Relaxed structures from a DFT study of the aqueous cleavage of the Si-N bond of SiH-NH at a corner of the cage Si4(NH)6, whose other corners bear H (a cluster model of silicon nitride) by acid hydrolysis with H3O⁺; 3 further explicit waters

They can include metastable forms and fragments. Learned potentials proposed many of the starting structures.

The reactants' complex (19 H, 6 N, 4 O and 4 Si atoms, charge +1, singlet), relaxed in B3LYP-D4 in a continuum of water:
33
pbc="F F F"
N -0.323 1.841 -1.433
Si -0.769 2.417 0.15
N 0.716 2.683 1.006
Si 1.824 1.354 1.113
N 2.128 0.836 -0.523
Si 0.763 0.519 -1.508
N -0.123 -0.832 -0.589
Si -0.575 -0.375 1.112
N -1.56 1.039 0.909
N 0.949 0.014 1.847
O 2.718 -2.285 1.77
O -2.429 -1.497 -2.074
O 1.716 -2.956 -0.679
O -3.81 0.504 -0.838
H -1.057 1.848 -2.147
H -1.646 3.594 0.105
H 1.156 3.59 0.825
H 3.056 1.669 1.85
H 2.923 0.208 -0.665
H 1.049 0.006 -2.852
H 0.496 -1.686 -0.585
H -1.275 -1.476 1.781
H -2.084 1.274 1.76
H -3.093 0.684 -0.185
H 2.149 -1.481 1.832
H 3.628 -1.949 1.759
H 0.883 0.073 2.869
H -2.317 -1.279 -3.012
H -0.983 -1.11 -1.132
H 1.341 -3.849 -0.645
H 2.153 -2.821 0.198
H -4.577 0.238 -0.307
H -3.025 -0.794 -1.713

The products' complex (19 H, 6 N, 4 O and 4 Si atoms, charge +1, singlet), relaxed in B3LYP-D4 in a continuum of water:
33
pbc="F F F"
N -1.122 -1.342 1.164
Si 0.563 -0.941 1.37
N 1.244 -0.956 -0.247
Si 0.294 -0.563 -1.617
N -1.169 0.132 -1.112
Si -2.042 -0.081 0.381
N -1.981 1.312 1.384
Si -0.586 1.866 2.238
N 0.615 0.63 2.07
N -0.067 -2.176 -2.447
O 1.05 3.224 -0.786
O -1.278 -3.706 -0.433
O -0.002 3.31 1.706
O 3.052 1.42 -0.267
H -1.566 -1.658 2.032
H 1.296 -1.939 2.167
H 2.008 -1.622 -0.39
H 0.961 0.21 -2.673
H -1.516 0.884 -1.712
H -3.449 -0.449 0.144
H -2.817 1.896 1.449
H -0.927 2.152 3.647
H 1.551 0.954 2.327
H -0.674 -2.066 -3.271
H 0.371 3.333 0.784
H 1.424 4.063 -1.094
H 0.78 -2.662 -2.773
H -0.56 -2.834 -1.784
H -2.207 -3.936 -0.583
H 1.826 2.621 -0.667
H -1.297 -2.949 0.206
H 2.529 0.591 -0.234
H 3.696 1.28 -0.978

An intermediate (19 H, 6 N, 4 O and 4 Si atoms, charge +1, singlet), relaxed in B3LYP-D4 in a continuum of water:
33
pbc="F F F"
N 1.796 -0.518 -1.131
Si 2.213 0.371 0.327
N 2.784 -0.86 1.416
Si 1.685 -2.152 1.693
N 1.223 -2.862 0.196
Si 0.556 -1.756 -0.969
N -0.852 -0.991 -0.318
Si -0.726 0.153 0.992
N 0.753 1.069 0.939
N 0.182 -1.308 2.228
O -4.309 1.576 0.572
O 1.01 1.309 -3.114
O -1.714 1.495 0.181
O -1.252 2.397 -2.177
H 2.64 -0.909 -1.567
H 3.23 1.407 0.079
H 3.326 -0.553 2.226
H 2.146 -3.124 2.696
H 0.796 -3.789 0.256
H 0.256 -2.414 -2.251
H -1.549 -0.734 -1.018
H -1.705 0.207 2.091
H 0.621 2.053 0.704
H -0.581 -1.971 2.404
H -4.538 1.823 1.483
H -4.734 0.713 0.437
H 0.323 -0.81 3.115
H 0.878 0.797 -3.927
H 1.286 0.641 -2.427
H -1.509 1.849 -0.758
H -2.708 1.517 0.338
H -1.116 3.357 -2.165
H -0.411 2.013 -2.553

An intermediate (19 H, 6 N, 4 O and 4 Si atoms, charge +1, singlet), relaxed in B3LYP-D4 in a continuum of water:
33
pbc="F F F"
N -2.732 -0.193 1.591
Si -2.207 1.09 0.539
N -2.052 0.366 -1.054
Si -1.034 -1.052 -1.189
N -1.62 -2.19 -0.016
Si -1.741 -1.594 1.589
N -0.073 -0.944 1.933
Si 0.73 0.492 0.711
N -0.608 1.561 1.007
N 0.564 -0.561 -0.688
O -0.176 2.302 -2.268
O 4.012 1.287 -1.181
O 1.99 -2.987 -0.027
O 1.595 1.863 -0.319
H -3.108 0.089 2.499
H -3.134 2.232 0.542
H -2.953 0.25 -1.529
H -1.018 -1.605 -2.553
H -1.309 -3.159 -0.117
H -2.109 -2.606 2.589
H -0.034 -0.528 2.872
H 1.94 0.441 1.544
H -0.396 2.544 0.826
H 1.133 -0.246 -1.478
H -0.548 3.197 -2.317
H 0.618 -1.704 1.944
H -0.922 1.728 -1.97
H 4.703 1.522 -0.542
H 4.112 0.33 -1.314
H 1.327 -3.553 0.395
H 1.493 -2.169 -0.268
H 2.525 1.658 -0.65
H 1.031 2.141 -1.102
